Relaxed structures: Fd-3m ZnGa2O4(111) on P63/mmc MoTe2(0001)

2 cells of ZnGa2O4(111) on 6 of MoTe2(0001), with [1-10] along [1-100]; the film is strained by +4.4% and +4.4% in the plane and −2.7% along its normal. The learned potential PET-MAD placed the film on the substrate, for up to three pairs of terminations. DFT then relaxed up to 6 Å on each side of the interface, with the rest of the substrate held and the rest of the film rigid, and the same atoms of each slab alone.

The interface (32 Ga, 24 Mo, 64 O, 48 Te and 16 Zn atoms), relaxed in r2SCAN+rVV10:
184
Lattice="0 6.1415 0 -10.6375 0 0 0 0 60.48" pbc="T T F"
Te -8.87 1.024 7.69
Te -5.324 1.024 7.69
Te -1.778 1.024 7.69
Te -7.097 4.094 7.69
Te -3.551 4.094 7.69
Te -0.005 4.094 7.69
Mo -7.099 2.048 9.479
Mo -3.553 2.048 9.479
Mo -0.007 2.048 9.479
Mo -8.871 5.119 9.479
Mo -5.326 5.119 9.479
Mo -1.78 5.119 9.479
Te -8.87 1.024 11.273
Te -5.325 1.024 11.273
Te -1.779 1.024 11.273
Te -7.098 4.094 11.273
Te -3.552 4.094 11.273
Te -0.006 4.094 11.273
Te -7.092 2.047 14.751
Te -3.546 2.047 14.751
Te 0 2.047 14.751
Te -8.865 5.118 14.751
Te -5.319 5.118 14.751
Te -1.773 5.118 14.751
Mo -8.865 1.024 16.546
Mo -5.319 1.024 16.546
Mo -1.773 1.024 16.546
Mo -7.092 4.094 16.546
Mo -3.546 4.094 16.546
Mo 0 4.094 16.546
Te -7.092 2.047 18.342
Te -3.546 2.047 18.342
Te 0 2.047 18.342
Te -8.865 5.118 18.342
Te -5.319 5.118 18.342
Te -1.773 5.118 18.342
Te -8.865 1.024 21.871
Te -5.319 1.024 21.871
Te -1.773 1.024 21.871
Te -7.092 4.094 21.871
Te -3.546 4.094 21.871
Te 0 4.094 21.871
Mo -7.092 2.047 23.666
Mo -3.546 2.047 23.666
Mo 0 2.047 23.666
Mo -8.865 5.118 23.666
Mo -5.319 5.118 23.666
Mo -1.773 5.118 23.666
Te -8.865 1.024 25.461
Te -5.319 1.024 25.461
Te -1.773 1.024 25.461
Te -7.092 4.094 25.461
Te -3.546 4.094 25.461
Te 0 4.094 25.461
Te -7.127 2.04 28.883
Te -3.501 2.04 28.918
Te -1.733 5.119 28.921
Te -10.635 2.04 29.025
Te -8.904 5.119 28.954
Te -5.316 5.119 29.007
Mo -5.34 1.175 30.709
Mo -7.2 4.008 30.723
Mo -3.407 4.051 30.727
Mo -8.812 1.016 30.769
Mo -1.791 0.966 30.771
Mo -0.027 4.121 30.783
Te -5.318 5.132 32.245
Te -3.526 2.05 32.541
Te -10.632 2.028 32.59
Te -7.103 2.054 32.618
Te -8.88 5.109 32.556
Te -1.756 5.106 32.641
Ga -5.329 5.128 34.779
Zn -3.525 2.056 35.528
Zn -8.917 5.123 35.574
O -4.544 0.394 35.662
O -9.792 0.613 35.703
O -1.692 2.054 35.726
O -9.793 3.492 35.701
O -4.54 3.719 35.66
O -6.933 5.125 35.673
O -1.826 5.125 35.812
O -7.067 2.054 35.867
Ga -8.912 2.053 36.644
Ga -0.866 3.578 36.65
Ga -0.867 0.53 36.651
Ga -6.266 0.581 36.903
Ga -6.267 3.531 36.9
Ga -3.451 5.124 36.901
O -0.005 2.053 37.756
O -5.319 5.125 37.779
O -2.594 0.377 37.938
O -7.898 0.651 37.948
O -5.462 2.057 37.948
O -7.897 3.457 37.946
O -2.594 3.731 37.94
O -0.195 5.123 37.894
Zn -3.494 2.053 38.542
Zn -8.932 5.124 38.523
Ga -1.731 5.124 39.129
Ga -7.155 2.054 39.168
Zn -0.022 2.053 39.713
Zn -5.317 5.124 39.797
O -0.993 0.366 40.379
O -6.308 0.67 40.381
O -8.696 2.056 40.379
O -6.312 3.437 40.379
O -0.989 3.741 40.381
O -3.377 5.127 40.379
O -3.561 2.055 40.466
O -8.88 5.126 40.466
Ga -7.993 0.519 41.485
Ga -2.672 0.519 41.486
Ga -5.333 2.054 41.484
Ga -7.99 3.59 41.486
Ga -2.674 3.59 41.485
Ga -0.014 5.125 41.484
O -7.104 2.054 42.506
O -1.786 5.125 42.506
O -9.676 0.369 42.589
O -4.352 0.672 42.59
O -1.97 2.054 42.592
O -4.357 3.439 42.589
O -9.671 3.743 42.59
O -7.289 5.124 42.592
Zn -0.015 2.056 43.176
Zn -5.334 5.127 43.176
Ga -3.561 2.055 43.823
Ga -8.88 5.125 43.823
Zn -7.104 2.054 44.469
Zn -1.785 5.125 44.469
O -8.085 0.366 45.055
O -2.762 0.67 45.057
O -5.15 2.056 45.055
O -0.016 2.055 45.142
O -2.766 3.437 45.055
O -8.081 3.741 45.057
O -10.469 5.127 45.055
O -5.334 5.126 45.142
Ga -9.763 0.519 46.162
Ga -4.447 0.519 46.161
Ga -1.787 2.054 46.16
Ga -9.766 3.59 46.161
Ga -4.445 3.59 46.162
Ga -7.106 5.125 46.16
O -3.558 2.054 47.182
O -8.877 5.125 47.182
O -6.13 0.369 47.265
O -0.806 0.672 47.266
O -9.062 2.054 47.268
O -0.811 3.439 47.265
O -6.125 3.743 47.266
O -3.743 5.124 47.268
Zn -7.122 2.056 47.875
Zn -1.775 5.126 47.933
Ga -0.076 2.057 48.511
Ga -5.274 5.128 48.488
Zn -3.5 2.057 49.132
Zn -8.937 5.127 49.109
O -4.564 0.408 49.684
O -9.818 0.661 49.683
O -1.598 2.054 49.733
O -9.818 3.451 49.68
O -4.565 3.706 49.688
O -6.983 5.128 49.739
O -1.808 5.125 49.872
O -7.131 2.056 49.994
Ga -9.025 2.057 50.723
Ga -6.135 0.434 50.791
Ga -6.139 3.682 50.789
Ga -0.946 0.511 50.995
Ga -0.947 3.601 50.995
Ga -3.499 5.126 51.032
O -10.601 2.058 51.795
O -5.33 5.126 51.787
O -2.638 0.43 51.914
O -2.641 3.68 51.913
O -0.116 5.126 51.862
O -5.461 2.053 52.088
O -7.868 0.578 52.154
Zn -3.456 2.054 52.154
O -7.87 3.537 52.151
Zn -8.974 5.131 52.189
Ga -7.111 2.059 52.813

The strained slab of Fd-3m ZnGa2O4(111) alone (32 Ga, 64 O and 16 Zn atoms), relaxed in r2SCAN+rVV10:
112
Lattice="0 6.1415 0 -10.6375 0 0 0 0 32" pbc="T T F"
Ga -5.325 5.123 7.008
O -4.562 0.453 7.673
Zn -3.478 2.052 7.651
O -4.562 3.65 7.673
Zn -8.97 5.122 7.703
O -6.973 5.122 7.743
O -9.798 0.602 7.921
O -9.798 3.501 7.92
O -7.106 2.052 8.036
O -1.693 2.052 7.967
O -1.836 5.123 8.024
Ga -0.861 0.526 8.836
Ga -8.938 2.052 8.803
Ga -0.861 3.578 8.836
Ga -6.3 0.605 9.04
Ga -6.3 3.499 9.04
Ga -3.411 5.122 9.102
O -5.304 5.123 9.838
O -10.632 2.052 9.954
O -2.616 0.375 10.14
O -7.875 0.634 10.138
O -5.45 2.052 10.085
O -7.876 3.47 10.136
O -2.616 3.728 10.141
O -0.205 5.122 10.095
Zn -3.498 2.052 10.72
Zn -8.94 5.122 10.698
Ga -7.162 2.052 11.342
Ga -1.726 5.122 11.319
Zn -0.023 2.052 11.897
Zn -5.314 5.123 11.954
O -0.992 0.364 12.557
O -6.306 0.668 12.558
O -8.694 2.055 12.556
O -3.56 2.054 12.643
O -6.311 3.435 12.557
O -0.988 3.739 12.558
O -8.879 5.125 12.643
O -3.376 5.125 12.556
Ga -7.992 0.517 13.662
Ga -2.67 0.518 13.663
Ga -5.332 2.052 13.662
Ga -7.989 3.589 13.663
Ga -2.673 3.588 13.662
Ga -0.013 5.123 13.662
O -7.103 2.052 14.683
O -1.784 5.123 14.683
O -9.674 0.367 14.767
O -4.351 0.67 14.768
O -1.969 2.052 14.769
O -4.356 3.438 14.767
O -9.669 3.741 14.768
O -7.288 5.123 14.769
Zn -0.013 2.054 15.354
Zn -5.332 5.125 15.354
Ga -3.56 2.053 16.001
Ga -8.878 5.124 16.001
Zn -7.102 2.053 16.646
Zn -1.784 5.123 16.646
O -8.084 0.364 17.233
O -2.761 0.668 17.234
O -5.149 2.055 17.232
O -2.765 3.435 17.233
O -8.079 3.739 17.234
O -10.467 5.125 17.232
O -0.014 2.054 17.319
O -5.333 5.125 17.319
Ga -9.762 0.518 18.339
Ga -4.446 0.517 18.338
Ga -1.786 2.052 18.338
Ga -9.764 3.588 18.338
Ga -4.443 3.589 18.339
Ga -7.105 5.123 18.338
O -6.128 0.367 19.443
O -0.805 0.67 19.444
O -9.06 2.052 19.445
O -3.557 2.052 19.359
O -0.81 3.438 19.443
O -6.123 3.741 19.444
O -8.876 5.123 19.359
O -3.742 5.123 19.445
Zn -7.121 2.054 20.052
Zn -1.774 5.125 20.11
Ga -0.075 2.055 20.689
Ga -5.272 5.126 20.666
Zn -3.498 2.056 21.309
Zn -8.936 5.126 21.287
O -4.563 0.407 21.862
O -9.816 0.66 21.861
O -1.597 2.053 21.911
O -9.817 3.449 21.857
O -4.563 3.704 21.865
O -6.982 5.127 21.917
O -1.807 5.124 22.049
O -7.13 2.054 22.171
Ga -9.024 2.056 22.9
Ga -6.134 0.432 22.968
Ga -6.138 3.68 22.966
Ga -0.945 0.51 23.173
Ga -0.945 3.599 23.173
Ga -3.498 5.125 23.21
O -10.6 2.057 23.973
O -5.329 5.125 23.965
O -0.115 5.125 24.04
O -2.636 0.428 24.091
O -2.639 3.678 24.09
O -7.866 0.577 24.332
O -5.46 2.051 24.266
Zn -3.455 2.053 24.331
O -7.869 3.536 24.328
Zn -8.972 5.129 24.366
Ga -7.109 2.057 24.991
